Relaxed structures: amorphous SiO2/HfO2 with an oxide layer of 75% Dy and 25% P

Each slab has the added oxide between SiO2 below and HfO2 above. Learned potentials melted, quenched and relaxed it. DFT then relaxed only its middle, for up to 12 steps.

A slab (Dy6Hf24O110P2Si24), relaxed in r2SCAN:
166
Lattice="10.5 0 0 0 10.5 0 0 0 30" pbc="T T F"
O 1.272 0.677 5.548
O 3.287 2.171 5.515
O 3.533 9.895 5.459
O 3.229 7.18 5.809
O 9.991 2.781 5.902
O 2.45 4.68 6.026
Si 2.821 0.724 6.062
O 5.011 3.895 6.203
O 9.232 0.253 6.251
Si 0.002 1.269 6.309
O 7.404 2.807 6.359
Si 3.462 3.5 6.422
Si 3.416 8.642 6.49
Si 2.376 6.126 6.72
Si 8.826 3.444 6.83
O 8.62 5.064 6.929
O 0.836 6.633 6.882
Si 6.089 3.212 7.206
O 1.993 8.897 7.286
O 4.726 8.61 7.423
O 7.237 9.408 7.377
O 6.768 6.92 7.623
Si 8.752 9.887 7.551
O 3.221 0.674 7.668
O 9.786 8.64 7.723
Si 0.744 7.982 7.812
O 0.48 1.343 7.869
O 5.498 1.942 8.028
O 3.233 3.182 8.021
Si 7.53 5.58 8.045
Si 6.188 8.374 8.041
O 3.021 6.167 8.235
O 6.457 4.384 8.258
O 9.069 2.975 8.372
Si 3.953 1.817 8.57
O 8.807 0.345 8.87
Si 9.789 1.639 8.929
O 1.129 7.641 9.352
O 8.04 5.737 9.604
O 6.101 8.517 9.624
Si 2.466 6.699 9.709
O 3.917 1.658 10.161
O 0.015 1.763 10.341
O 3.713 7.563 10.316
O 1.802 5.635 10.695
Si 4.989 8.424 10.803
Si 7.241 5.127 10.918
O 7.758 3.62 11.063
O 6.324 1.398 11.239
O 5.648 5.245 11.219
O 4.504 9.894 11.201
Si 4.773 0.964 11.371
Dy 10.396 5.503 11.61
Si 10.293 2.009 11.933
Si 7.4 2.321 12.044
O 7.981 6.151 12.023
O 5.896 7.893 12.032
O 8.777 1.492 12.217
O 10.465 3.573 12.196
Si 4.828 5.386 12.678
O 0.83 1.152 12.835
O 4.259 1.364 12.845
O 3.584 6.341 12.813
Si 6.941 7.089 12.944
O 4.318 3.938 13.127
O 6.866 2.857 13.423
O 0.091 6.005 13.729
O 6.024 5.963 13.712
Si 4.06 2.559 13.899
O 7.784 8.074 13.856
Si 1.431 1.299 14.338
O 2.497 2.543 14.382
O 1.228 8.293 14.37
Dy 2.272 6.352 14.489
O 2.415 10.494 14.625
O 9.111 4.487 15.054
P 9.996 5.694 15.156
O 4.903 2.582 15.306
O 3.469 8.254 15.294
P 2.154 9.092 15.266
Dy 7.292 3.445 15.416
Si 8.181 8.2 15.447
O 0.304 1.442 15.453
O 9.144 6.88 15.663
O 9.034 9.513 15.756
O 0.716 5.536 16.044
O 3.433 5.386 16.148
O 6.852 8.168 16.333
O 6.074 5.009 16.49
Dy 4.935 7.045 16.54
O 7.897 1.812 16.648
O 1.617 9.282 16.656
Hf 9.489 0.622 16.75
Hf 4.436 3.82 16.807
O 0.361 0.379 18.297
O 3.121 3.397 18.303
O 3.207 7.346 18.285
O 5.775 0.217 18.45
O 0.489 3.404 18.445
O 5.677 3.45 18.391
Dy 1.599 5.384 18.424
O 8.387 0.13 18.49
O 5.72 6.915 18.499
O 0.537 7.276 18.463
O 8.206 3.642 18.611
O 8.308 6.906 18.602
O 2.937 0.178 18.677
Dy 7.012 8.809 18.709
Hf 1.789 8.864 18.739
Hf 7.006 1.798 18.841
Hf 7.056 5.319 18.945
Hf 1.677 1.857 18.987
Hf 4.447 0.09 20.036
Hf 9.702 7.14 20.036
Hf 9.637 0.094 20.141
Hf 4.366 3.583 20.12
Hf 9.663 3.62 20.061
O 0.218 5.349 20.142
Hf 4.325 7.085 20.052
O 5.455 8.821 20.232
O 0.345 8.992 20.213
O 5.54 1.871 20.337
O 3.018 5.329 20.344
O 5.558 5.251 20.315
O 0.3 1.823 20.453
O 8.232 1.798 20.49
O 2.987 1.966 20.544
O 2.964 8.751 20.483
O 8.324 8.874 20.519
O 8.243 5.306 20.585
O 4.142 0.096 22.183
O 9.393 0.086 22.197
O 4.143 3.593 22.183
O 9.395 3.588 22.2
O 4.144 7.095 22.18
O 9.395 7.09 22.2
O 1.615 0.09 22.378
O 6.867 0.099 22.39
O 1.617 3.593 22.381
O 6.869 3.596 22.388
O 1.614 7.093 22.377
O 6.871 7.098 22.389
Hf 2.734 1.843 22.664
Hf 7.985 1.846 22.684
Hf 2.733 5.345 22.664
Hf 7.986 5.346 22.684
Hf 2.733 8.843 22.662
Hf 7.985 8.848 22.683
Hf 0.153 0.089 23.777
Hf 5.394 0.098 23.772
Hf 0.154 3.59 23.779
Hf 5.395 3.597 23.771
Hf 0.153 7.091 23.779
Hf 5.395 7.098 23.768
O 4.104 1.849 24.14
O 4.102 5.35 24.138
O 4.102 8.847 24.136
O 1.304 1.839 24.196
O 6.545 1.849 24.206
O 9.362 1.84 24.152
O 1.301 5.344 24.196
O 6.542 5.348 24.201
O 9.358 5.338 24.157
O 1.302 8.838 24.196
O 6.542 8.849 24.202
O 9.358 8.846 24.156

A slab (Dy6Hf24O110P2Si24), relaxed in r2SCAN:
166
Lattice="10.5 0 0 0 10.5 0 0 0 29" pbc="T T F"
O 6.418 1.572 5.03
O 4.098 6.416 5.031
O 6.151 4.342 5.056
O 1.29 6.825 5.075
O 8.534 3.008 5.203
O 9.166 7.465 5.176
O 7.341 9.453 5.337
O 0.769 2.7 5.602
Si 6.956 3.012 5.599
O 6.619 6.899 5.607
O 4.811 10.078 5.595
O 10.021 4.987 5.665
Si 5.498 5.743 5.663
Si 6.309 0.128 5.79
Si 10.364 6.546 5.806
Si 2.75 7.057 5.77
Si 7.791 7.989 5.89
Si 9.867 3.431 6.011
O 2.774 8.665 6.001
O 2.642 0.963 6.06
Si 3.431 10.082 6.424
Si 2.055 2.389 6.558
O 3.116 3.634 6.579
O 6.863 2.955 7.233
O 5.06 5.32 7.17
O 2.64 6.227 7.164
O 6.517 0.387 7.375
O 10.346 6.828 7.417
Si 3.524 4.917 7.523
O 8.091 8.083 7.498
O 9.66 3.035 7.585
O 3.594 10.123 8.03
O 1.585 2.335 8.117
Si 6.589 1.735 8.26
Si 9.029 7.041 8.337
O 8.13 5.674 8.511
Si 0.139 2.513 8.754
O 5.144 2.238 8.898
O 3.516 4.41 9.049
O 10.075 1.116 9.392
O 7.616 1.687 9.503
Si 3.804 9.882 9.6
O 6.001 4.569 9.708
Si 4.728 3.563 9.77
O 0.38 3.732 9.798
O 9.451 7.627 9.786
Si 7.459 5.101 9.887
O 3.796 8.288 10.098
O 5.271 10.403 10.109
Si 8.728 0.755 10.246
O 7.867 9.86 10.313
O 2.643 0.126 10.457
O 8.424 3.96 10.555
Si 9.944 4.271 10.972
O 7.546 6.303 10.97
Si 6.437 9.929 11.131
Si 9.003 7.001 11.235
O 4.355 3.303 11.288
O 10.117 5.791 11.455
Si 4.307 8.129 11.639
O 5.929 8.413 11.629
O 9.229 0.947 11.789
Si 2.481 10.491 12.086
O 10.372 3.303 12.192
O 0.931 10.071 12.445
O 4.219 6.771 12.51
O 8.874 7.906 12.518
O 3.478 9.243 12.495
O 6.652 0.057 12.582
O 2.852 1.286 12.902
Si 10.118 0.345 12.998
Dy 3.608 3.198 13.218
P 0.16 3.159 13.682
Dy 7.32 8.777 13.672
O 0.193 1.639 13.912
O 1.494 3.868 13.938
Si 4.497 6.664 14.13
O 9.306 9.958 14.063
O 9.484 3.727 14.475
O 3.961 5.178 14.5
O 5.956 7.101 14.674
O 3.419 7.622 14.936
O 4.34 2.583 15.238
O 10.192 6.432 15.348
Dy 2.124 5.588 15.655
Dy 10.099 8.698 15.717
O 6.326 1.245 15.946
O 7.723 8.714 16.008
O 4.092 0.186 16.067
P 4.818 1.514 16.157
Hf 9.56 4.851 16.159
O 1.364 10.085 16.177
Hf 3.059 8.966 16.405
O 0.873 3.944 16.47
O 1.589 7.521 16.623
O 9.446 0.175 16.823
O 7.736 5.062 16.947
Hf 7.568 0.026 17.051
Dy 6.481 7.07 17.165
O 4.712 2.071 17.642
O 4.623 8.361 17.628
O 5.168 5.421 17.948
Hf 0.674 0.234 17.952
Dy 6.412 3.609 18.013
O 2.393 5.419 17.983
O 10.235 2.173 18.105
O 10.223 8.643 18.088
O 10.299 5.471 18.156
O 7.51 1.617 18.39
O 2.132 1.63 18.526
Hf 1.191 3.61 18.457
Hf 1.188 7.147 18.549
O 2.276 9.281 18.516
O 7.329 9.472 18.699
O 7.883 6.986 19.068
Hf 3.902 5.433 19.499
Hf 3.832 1.991 19.583
Hf 8.975 2.084 19.61
O 7.852 3.831 19.63
Hf 4.013 8.739 19.555
Hf 8.89 8.73 19.596
Hf 8.958 5.453 19.656
O 2.691 3.725 19.819
O 9.99 0.143 19.911
O 2.67 7.126 19.856
O 4.668 0.15 20.025
O 5.147 3.56 19.974
O 10.377 3.703 20.113
O 5.143 7.136 20.118
O 10.286 7.13 20.155
O 3.86 1.896 21.728
O 9.11 1.896 21.731
O 3.86 5.398 21.728
O 9.11 5.397 21.73
O 3.861 8.896 21.728
O 9.11 8.895 21.73
O 1.137 1.893 21.93
O 6.389 1.895 21.926
O 1.138 5.393 21.928
O 6.389 5.394 21.925
O 1.138 8.894 21.927
O 6.388 8.896 21.924
Hf 0.027 0.141 22.215
Hf 5.277 0.146 22.212
Hf 0.026 3.643 22.216
Hf 5.277 3.646 22.211
Hf 0.026 7.143 22.215
Hf 5.276 7.145 22.21
Hf 2.613 1.893 23.315
Hf 7.862 1.894 23.316
Hf 2.614 5.392 23.315
Hf 7.863 5.394 23.316
Hf 2.615 8.892 23.314
Hf 7.862 8.895 23.314
O 1.468 0.142 23.741
O 3.91 0.145 23.684
O 6.717 0.146 23.737
O 9.159 0.144 23.688
O 1.468 3.643 23.743
O 3.909 3.645 23.683
O 6.717 3.646 23.739
O 9.158 3.646 23.689
O 1.47 7.143 23.74
O 3.91 7.146 23.686
O 6.718 7.146 23.737
O 9.159 7.145 23.69

A slab (Dy6Hf24O110P2Si24), relaxed in r2SCAN:
166
Lattice="10.5 0 0 0 10.5 0 0 0 30" pbc="T T F"
O 2.559 4.74 5.49
O 4.433 6.752 5.503
O 5.259 4.156 5.559
O 10.474 4.151 5.827
Si 4.066 5.213 5.938
O 2.59 8.597 5.936
O 5.955 1.586 6.044
O 5.133 9.379 5.999
O 7.864 3.404 6.237
O 10.284 9.016 6.215
Si 4.122 8.143 6.343
Si 6.244 3.152 6.424
Si 1.242 4.993 6.441
O 0.971 6.608 6.473
O 7.634 10.082 6.501
Si 1.165 8.214 6.644
Si 6.064 0.06 6.658
Si 9.262 3.897 6.902
Si 8.955 9.348 7.14
O 3.843 5.244 7.536
O 9.126 5.378 7.543
O 8.441 7.936 7.714
O 4.256 7.725 7.941
O 5.896 3.523 7.97
O 1.379 4.453 7.993
O 9.848 2.943 8.116
O 5.434 0.229 8.158
O 1.408 8.662 8.177
O 6.817 6.023 8.317
Si 8.358 6.497 8.394
O 9.446 10.3 8.354
Si 3.867 6.323 8.73
Si 6.134 4.733 9.031
Si 0.545 3.571 9.09
O 7.616 1.141 9.491
Si 6.056 0.683 9.637
O 2.569 6.715 9.575
Si 1.821 8.161 9.635
Si 9.199 0.649 9.705
O 4.866 5.496 9.726
O 10.359 1.763 10.046
O 8.694 6.963 9.966
O 5.095 1.892 10.169
O 7.118 4.171 10.218
O 2.668 9.317 10.345
O 0.565 4.358 10.442
O 0.494 7.887 10.456
O 9.102 9.791 10.683
Si 9.46 8.201 10.775
O 5.925 10.015 10.791
O 2.929 1.164 11.543
Si 4.302 2.065 11.602
Si 7.569 3.628 11.658
Si 2.682 10.074 11.778
O 4.193 3.579 12.009
O 7.725 2.127 12.067
Si 0.236 4.282 12.051
O 9.026 4.427 12.144
O 9.445 8.055 12.412
Si 5.494 10.136 12.379
O 4.005 9.48 12.541
O 1.253 9.794 12.525
O 0.588 5.732 12.618
O 5.244 1.241 12.703
O 0.747 3.107 12.93
O 6.857 4.444 12.961
Si 0.136 8.874 13.27
O 6.667 9.796 13.428
O 2.962 6.114 13.605
Dy 4.582 4.836 13.694
Si 8.319 4.665 13.798
Si 1.427 6.228 13.924
O 0.944 7.776 14.118
Dy 7.267 1.557 14.182
O 5.495 6.996 14.275
O 9.642 9.68 14.264
O 8.44 6.088 14.412
Dy 7.779 8.13 14.495
O 8.749 3.356 14.601
O 3.162 3.335 14.843
O 5.583 2.89 14.975
Dy 0.856 3.033 15.14
O 0.969 5.457 15.287
O 4.01 8.881 15.338
O 3.957 1.042 15.622
P 4.22 2.538 15.633
P 4.987 7.705 15.559
O 1.043 0.804 15.829
O 8.273 0.829 16.066
O 6.34 8.193 16.18
Hf 9.942 10.105 16.278
O 4.324 6.753 16.547
O 8.901 8.25 16.54
Hf 2.715 10.058 16.489
O 1.085 8.851 16.66
O 4.231 3.047 17.071
O 0.929 3.325 17.234
Dy 0.81 6.703 17.155
Hf 7.821 7.301 18.023
O 3.368 9.02 18.055
O 9.473 5.938 18.193
O 9.867 0.382 18.254
O 5.841 0.562 18.341
O 2.594 0.936 18.317
Dy 7.84 1.555 18.254
O 6.153 5.937 18.349
O 2.573 6.198 18.427
Hf 0.69 2.095 18.683
Hf 4.413 7.299 18.654
Hf 4.509 2.031 18.797
O 6.218 8.367 18.777
O 6.373 3.021 19.005
O 9.306 2.975 19.092
O 8.673 8.303 19.448
O 1.001 8.75 19.712
O 1.136 3.547 19.948
O 4.075 3.617 19.897
Hf 6.015 4.734 19.918
Hf 9.705 4.798 19.893
Hf 2.606 9.865 19.89
Hf 2.522 4.97 20.01
Hf 9.824 9.752 20.025
Hf 5.951 9.887 19.99
O 7.831 0.407 20.292
O 4.234 8.676 20.3
O 4.345 0.762 20.446
O 7.861 5.538 20.422
O 4.396 6.054 20.392
O 0.895 0.746 20.452
O 0.775 5.98 20.498
O 2.603 4.769 22.095
O 6.104 4.769 22.096
O 9.605 4.769 22.094
O 2.604 10.018 22.097
O 6.103 10.018 22.097
O 9.606 10.018 22.097
O 2.604 2.043 22.289
O 6.104 2.044 22.291
O 9.602 2.044 22.289
O 2.603 7.295 22.287
O 6.104 7.295 22.29
O 9.603 7.294 22.289
Hf 0.852 0.929 22.579
Hf 4.353 0.928 22.58
Hf 7.853 0.929 22.58
Hf 0.853 6.179 22.577
Hf 4.353 6.18 22.578
Hf 7.853 6.18 22.578
Hf 2.604 3.515 23.678
Hf 6.104 3.515 23.679
Hf 9.604 3.516 23.678
Hf 2.604 8.765 23.679
Hf 6.105 8.765 23.68
Hf 9.605 8.765 23.68
O 0.853 2.368 24.102
O 4.354 2.368 24.105
O 7.853 2.367 24.107
O 0.853 4.809 24.052
O 4.353 4.809 24.052
O 7.855 4.808 24.051
O 0.854 7.617 24.103
O 4.353 7.617 24.104
O 7.854 7.617 24.106
O 0.854 10.059 24.054
O 4.354 10.059 24.055
O 7.853 10.058 24.054

A slab (Dy6Hf24O110P2Si24), relaxed in r2SCAN:
166
Lattice="10.5 0 0 0 10.5 0 0 0 30" pbc="T T F"
O 8.712 0.802 5.497
O 0.924 1.578 5.611
O 3.571 0.845 5.663
O 9.361 3.34 5.739
O 3.072 6.178 5.652
O 2.744 3.464 5.752
O 8.337 8.736 5.938
O 6.132 10.405 5.895
Si 9.87 1.815 6.076
O 0.664 5.128 6.06
O 8.807 6.131 6.148
O 4.128 8.732 6.122
Si 2.43 1.911 6.18
Si 7.721 10.218 6.24
Si 2.249 4.91 6.301
Si 4.583 10.281 6.421
Si 9.651 4.77 6.482
Si 3.612 7.319 6.708
Si 8.448 7.494 6.978
O 4.711 6.505 7.587
O 9.931 1.533 7.68
O 7.008 7.413 7.672
O 2.352 7.602 7.718
O 2.51 1.845 7.807
O 2.392 4.998 7.925
O 7.852 10.403 7.852
O 4.439 0.126 8.024
O 9.295 4.494 8.055
O 7.606 2.42 8.348
O 9.434 7.773 8.256
O 6.715 4.896 8.437
Si 6.062 6.389 8.447
Si 8.604 1.15 8.533
Si 3.667 1.329 8.826
Si 7.96 3.932 8.807
Si 2.115 6.365 8.757
O 4.771 2.489 9.202
O 0.726 6.609 9.531
Si 10.277 7.911 9.571
O 0.583 9.344 9.714
O 2.996 0.35 9.947
O 3.163 6.369 9.956
O 5.729 6.855 9.972
O 8.814 0.861 10.136
O 8.419 4.003 10.353
Si 1.569 10.398 10.522
Si 4.516 3.148 10.707
O 9.164 7.616 10.733
O 0.878 1.331 10.852
O 4.933 4.658 10.89
Si 4.481 6.243 10.872
O 2.965 2.918 11.034
O 0.615 3.945 11.148
Si 9.535 3.957 11.508
O 5.415 2.239 11.719
Si 1.498 2.644 11.665
Si 8.934 1.026 11.76
O 1.802 9.624 11.94
O 9.457 2.493 12.227
Si 9.338 7.02 12.208
O 4.134 6.818 12.298
O 7.415 1.083 12.406
O 9.311 5.37 12.379
O 9.758 10.271 12.462
O 0.244 7.676 12.693
P 6.492 2.279 12.846
O 7.231 3.586 12.89
Si 0.515 9.302 12.874
O 1.535 2.404 13.238
O 8.16 7.443 13.226
Dy 2.925 7.458 13.976
O 5.799 2.007 14.173
Dy 7.601 5.342 14.293
O 1.184 9.235 14.346
O 6.929 9.7 14.324
O 5.566 5.148 14.549
Si 7.81 8.444 14.602
O 4.541 8.367 14.788
O 9.282 8.892 15.102
Hf 1.847 1.908 15.216
O 3.266 0.675 15.262
O 7.158 7.207 15.449
O 3.162 3.572 15.497
Dy 5.251 10.409 15.505
Hf 5.049 3.567 15.706
Si 0.174 9.507 15.692
O 0.278 0.596 15.829
O 3.171 6.422 15.851
O 8.191 4.459 16.206
Hf 5.115 6.982 16.186
O 5.62 1.879 16.799
O 10.421 5.375 16.819
O 1.231 2.81 16.887
O 0.631 8.548 16.869
O 5.381 5.064 17.023
O 5.743 8.791 17.036
Dy 2 4.871 17.248
P 9.11 4.851 17.37
O 9.296 3.605 18.32
O 8.442 5.938 18.29
Dy 0.441 1.78 18.578
O 1.75 10.417 18.593
O 4.316 0.005 18.679
O 4.108 3.352 18.674
O 4.676 7.095 18.725
O 9.682 10.271 18.66
Hf 5.432 1.741 18.774
O 1.786 6.897 18.82
Hf 0.719 8.78 18.86
Hf 5.644 8.979 18.989
Dy 5.597 5.022 19.143
O 1.49 4.034 19.241
O 6.81 0.278 19.293
O 6.775 3.101 19.397
O 7.346 8.377 19.884
Hf 2.976 0.04 20.244
Hf 3.174 7.127 20.191
Hf 8.499 10.242 20.175
Hf 2.909 3.343 20.302
Hf 8.462 3.62 20.282
Hf 8.518 6.757 20.268
O 1.783 1.665 20.423
O 1.97 8.777 20.529
O 9.3 1.732 20.572
O 7.175 5.348 20.619
O 9.768 8.525 20.614
O 4.403 1.679 20.717
O 4.001 5.221 20.686
O 4.478 8.766 20.717
O 9.75 5.192 20.754
O 3.217 3.439 22.376
O 8.471 3.458 22.375
O 3.222 6.928 22.381
O 8.474 6.957 22.374
O 8.469 10.446 22.383
O 3.216 10.452 22.385
O 5.746 3.448 22.563
O 0.494 3.45 22.577
O 5.747 6.945 22.565
O 0.501 6.951 22.574
O 0.495 10.448 22.59
O 5.741 10.449 22.579
Hf 4.625 1.7 22.865
Hf 9.882 1.7 22.868
Hf 4.626 5.195 22.859
Hf 9.882 5.203 22.861
Hf 4.633 8.694 22.863
Hf 9.882 8.698 22.872
Hf 1.966 3.446 23.964
Hf 7.21 3.453 23.956
Hf 1.965 6.942 23.966
Hf 7.215 6.948 23.956
Hf 1.966 10.446 23.973
Hf 7.213 10.45 23.964
O 3.256 1.699 24.341
O 8.502 1.707 24.33
O 3.255 5.186 24.336
O 8.502 5.207 24.326
O 3.257 8.69 24.33
O 8.505 8.699 24.339
O 0.815 1.701 24.398
O 6.063 1.706 24.388
O 0.812 5.201 24.393
O 6.061 5.199 24.385
O 0.817 8.693 24.403
O 6.066 8.696 24.387

A slab (Dy6Hf24O110P2Si24), relaxed in r2SCAN:
166
Lattice="10.5 0 0 0 10.5 0 0 0 30" pbc="T T F"
O 4.519 5.859 5.458
O 6.736 7.377 5.598
O 4.384 8.617 5.56
O 4.951 3.143 5.793
O 8.844 5.83 5.936
O 5.227 0.574 5.995
Si 5.155 7.275 5.981
O 8.979 3.137 6.135
O 2.621 10.382 6.247
O 0.638 4.596 6.392
Si 4.517 4.554 6.449
Si 8.043 7.101 6.532
Si 4.161 9.939 6.467
O 8.569 0.456 6.641
O 9.036 8.365 6.594
O 1.422 2.11 6.702
Si 9.541 4.578 6.651
Si 5.426 1.963 6.81
O 3.075 4.313 7.143
Si 8.461 1.982 7.157
Si 1.598 0.597 7.283
Si 1.624 3.633 7.257
O 6.899 2.22 7.376
Si 9.264 9.726 7.431
O 0.322 10.137 7.475
O 5.689 4.797 7.556
O 5.017 7.252 7.608
O 7.51 6.721 8.03
O 4.37 9.854 8.106
O 4.508 1.939 8.164
O 9.303 4.631 8.285
Si 6.006 6.187 8.329
O 9.339 2.092 8.538
O 2.257 0.732 8.761
O 1.1 3.578 8.81
Si 3.866 0.668 8.947
O 8.564 9.489 8.898
Si 10.008 3.449 9.17
O 5.851 5.931 9.927
Si 8.171 10.076 10.37
O 6.682 0.325 10.501
O 4.085 0.454 10.49
O 10.2 3.519 10.777
O 9.143 0.636 11.032
O 8.139 8.671 11.251
Si 5.377 0.57 11.426
Si 5.482 5.837 11.501
O 2.461 2.942 11.701
O 4.562 4.539 11.814
O 4.742 7.244 11.823
Si 0.939 3.616 11.889
O 5.079 2.003 12.157
Si 3.933 3.162 12.402
O 5.31 9.801 12.443
O 1.148 5.093 12.492
O 6.816 5.69 12.466
Si 4.242 8.593 12.548
O 2.724 8.932 12.5
Si 8.908 8.623 12.67
O 10.353 9.277 12.719
Dy 9.292 1.112 13.083
O 0.208 2.859 13.152
O 8.953 7.07 13.249
Si 7.765 6.069 13.714
O 8.082 9.606 13.689
O 3.724 3.175 14.058
O 4.529 8.21 14.218
Dy 1.387 9.272 14.174
O 7.814 2.194 14.346
O 4.474 5.701 14.33
Dy 0.404 4.707 14.425
O 8.577 4.749 14.362
O 0.23 0.682 14.714
O 2.291 7.027 14.68
P 3.834 6.951 14.805
O 2.921 0.126 14.941
O 6.969 6.749 14.96
O 5.429 0.222 15.214
Dy 6.754 9.061 15.21
Si 8.26 3.336 15.321
Si 3.322 3.043 15.619
O 1.685 2.881 15.667
P 4.086 0.328 15.865
Si 0.451 1.739 15.884
O 9.797 2.993 15.891
Dy 5.737 5.352 16.223
O 3.981 1.788 16.417
O 4.04 7.077 16.35
O 0.893 8.633 16.422
O 7.351 3.907 16.539
O 0.643 5.552 16.462
O 3.842 4.236 16.59
Hf 1.922 6.963 16.86
O 7.636 9.57 17.014
O 3.98 9.921 17.106
O 0.541 0.954 17.266
Hf 0.488 9.61 18.223
Dy 0.38 4.289 18.344
O 5.754 5.635 18.375
O 2.377 5.657 18.434
O 9.019 5.526 18.503
O 2.159 8.127 18.599
O 9.446 8.155 18.644
O 9.056 2.937 18.696
O 2.327 3.017 18.717
O 5.668 3.103 18.745
Hf 3.929 4.28 18.891
Hf 7.504 4.286 18.899
O 5.708 8.498 18.902
Hf 7.752 9.368 18.908
Hf 3.827 9.389 19.057
O 9.539 0.026 19.325
O 1.925 10.47 19.376
O 7.189 0.582 19.853
O 4.228 0.558 20.014
Hf 2.306 1.728 20.217
Hf 9.092 1.708 20.218
O 0.486 5.536 20.214
Hf 9.302 6.785 20.15
Hf 5.749 6.868 20.178
Hf 5.73 1.841 20.283
Hf 2.11 6.777 20.258
O 7.386 5.65 20.406
O 4.024 5.675 20.357
O 0.458 2.501 20.663
O 3.944 3.007 20.718
O 7.465 3.005 20.726
O 0.516 8.052 20.741
O 7.568 8.143 20.653
O 3.865 8.176 20.698
O 2.224 6.977 22.348
O 9.216 6.974 22.349
O 2.228 1.721 22.372
O 5.72 1.719 22.374
O 9.215 1.718 22.375
O 5.717 6.972 22.352
O 2.226 9.504 22.546
O 5.729 9.502 22.549
O 9.224 9.502 22.547
O 2.224 4.247 22.558
O 5.72 4.245 22.568
O 9.22 4.244 22.563
Hf 0.475 8.387 22.826
Hf 3.976 8.385 22.828
Hf 7.475 8.384 22.83
Hf 0.473 3.133 22.855
Hf 3.971 3.129 22.86
Hf 7.469 3.131 22.861
Hf 2.223 5.725 23.937
Hf 5.72 5.725 23.944
Hf 9.222 5.725 23.939
Hf 2.227 0.463 23.95
Hf 5.727 0.463 23.953
Hf 9.225 0.463 23.952
O 0.474 1.758 24.325
O 3.973 1.757 24.334
O 7.469 1.759 24.335
O 0.471 7.017 24.298
O 3.969 7.017 24.305
O 7.469 7.018 24.306
O 0.474 4.577 24.373
O 3.968 4.575 24.38
O 7.472 4.578 24.378
O 0.476 9.815 24.364
O 3.978 9.813 24.364
O 7.478 9.814 24.369
